Relaxed surfaces of AlPt4 (I4/m)

Miller indices refer to the conventional cell with roughly a = 6.1 Å, c = 3.9 Å. A slab's termination, or an adsorbate's site, needn't be the most stable one. Unless it was free, the lattice is the bulk crystal's, which may come from another functional.

A (121) slab (5 Al and 20 Pt atoms), relaxed in r2SCAN:
25
Lattice="4.7756 0 0 -2.2866 6.9503 0 0 0 23.3132" pbc="T T F"
Pt 1.526 2.698 7.107
Pt -0.814 4.085 7.111
Pt -0.858 6.886 7.14
Pt 1.54 5.435 7.157
Al 3.904 1.325 7.269
Al 0.772 4.119 9.283
Pt 0.73 1.3 9.438
Pt 3.109 2.758 9.383
Pt 0.833 6.886 9.392
Pt -1.579 5.474 9.467
Pt 0.067 2.832 11.552
Al 0 0 11.657
Pt 2.448 1.372 11.655
Pt 0.041 5.578 11.658
Pt 2.422 4.118 11.762
Pt 4.068 1.477 13.847
Pt 1.656 0.064 13.921
Pt -0.62 4.192 13.93
Pt 1.759 5.65 13.875
Al 1.717 2.831 14.031
Al -1.415 5.626 16.044
Pt 3.347 0.064 16.173
Pt 0.949 1.516 16.156
Pt 3.303 2.866 16.202
Pt 0.963 4.252 16.206

A (231) slab (7 Al and 28 Pt atoms), relaxed in r2SCAN with the first 13 atoms held:
35
Lattice="4.7756 0 0 -0.6273 10.0343 0 0 0 24.8235" pbc="T T F"
Al 2.489 6.772 10.54
Pt 0.057 5.436 10.84
Pt 2.43 4.059 11.194
Pt 0.059 2.713 11.452
Pt 2.432 1.335 11.806
Al 0 0 12.106
Pt 1.716 8.699 12.405
Pt 4.089 7.322 12.76
Pt 1.719 5.975 13.017
Pt 4.092 4.598 13.372
Al 1.659 3.263 13.671
Pt 4.002 1.927 13.971
Pt 1.6 0.55 14.325
Pt 0.958 1.619 7.299
Al 3.669 0.252 7.548
Pt 0.826 8.965 7.734
Pt 3.181 7.596 8.092
Pt 0.807 6.257 8.321
Pt 3.155 4.975 8.629
Al 0.819 3.614 8.921
Pt 3.249 2.286 9.043
Pt 0.807 0.799 9.745
Pt 2.541 9.529 9.941
Pt 0.125 8.117 10.28
Pt 3.392 9.252 14.593
Pt 1.06 7.814 14.92
Al 3.381 6.598 15.08
Pt 0.675 5.17 15.75
Pt 3.139 3.798 15.915
Pt 0.83 2.488 16.157
Pt 3.224 1.191 16.516
Al 0.207 9.88 16.698
Pt 2.628 8.679 17.201
Pt 2.666 6.063 17.288
Pt 0.232 7.422 17.394

A (101) slab (8 Al and 32 Pt atoms), relaxed in r2SCAN:
40
Lattice="4.7756 0 0 -1.6593 9.4059 0 0 0 27.5806" pbc="T T F"
Al 4.475 0.069 7.522
Pt 2.135 7.048 7.944
Pt 3.098 2.089 8.029
Pt 0.387 9.037 8.245
Pt 1.551 4.525 8.556
Pt -0.245 6.476 8.948
Pt 0.714 1.885 9.082
Pt 3.916 3.982 9.723
Pt 3.021 8.66 9.904
Al 3.086 1.357 10.481
Al 2.257 6.125 10.463
Pt 1.546 3.543 11.137
Pt 0.686 8.222 11.135
Pt -0.139 5.726 11.734
Pt 0.718 1.023 11.781
Pt 3.906 3.172 12.42
Pt 3.101 7.863 12.552
Pt 3.063 0.588 13.096
Pt 2.228 5.315 13.107
Al 1.455 2.804 13.785
Al 0.629 7.468 13.796
Pt 0.68 0.278 14.485
Pt -0.144 4.957 14.473
Pt 3.759 2.408 15.028
Pt 2.953 7.1 15.161
Pt 2.223 4.546 15.846
Pt 1.367 9.249 15.8
Pt 1.399 2.05 16.445
Pt 0.538 6.729 16.444
Al -0.172 4.147 17.117
Al -1.002 8.915 17.099
Pt 3.838 1.612 17.677
Pt 2.944 6.29 17.858
Pt 1.37 8.387 18.499
Pt 2.33 3.796 18.633
Pt 0.533 5.747 19.025
Pt 1.697 1.235 19.335
Pt -0.051 3.224 19.636
Pt -1.014 8.183 19.552
Al 4.044 0.797 20.058

A (130) slab (6 Al and 24 Pt atoms), relaxed in r2SCAN:
30
Lattice="3.981 0 0 1.9905 9.7067 0 0 0 25.4131" pbc="T T F"
Pt 3.981 0.278 7.579
Pt 3.981 3.306 7.556
Al 3.981 5.843 8.084
Pt 3.981 8.354 8.072
Pt 1.991 1.729 8.418
Pt 1.991 4.398 8.932
Pt 1.991 7.056 9.337
Al 1.99 9.701 9.946
Pt 3.981 2.723 10.206
Pt 3.982 5.405 10.596
Pt 3.98 8.136 10.958
Pt 1.991 1.144 11.256
Al 1.991 3.848 11.742
Pt 1.99 6.554 12.106
Pt 1.99 9.299 12.522
Pt 3.982 2.349 12.891
Pt 3.981 5.094 13.307
Al 3.981 7.8 13.672
Pt 1.99 0.797 14.157
Pt 1.991 3.512 14.455
Pt 1.99 6.243 14.817
Pt 1.99 8.925 15.207
Al 3.981 1.947 15.467
Pt 3.981 4.592 16.076
Pt 3.981 7.25 16.481
Pt 1.99 0.213 16.995
Pt 1.99 3.294 17.341
Al 1.99 5.805 17.33
Pt 3.98 1.664 17.834
Pt 1.99 8.342 17.857
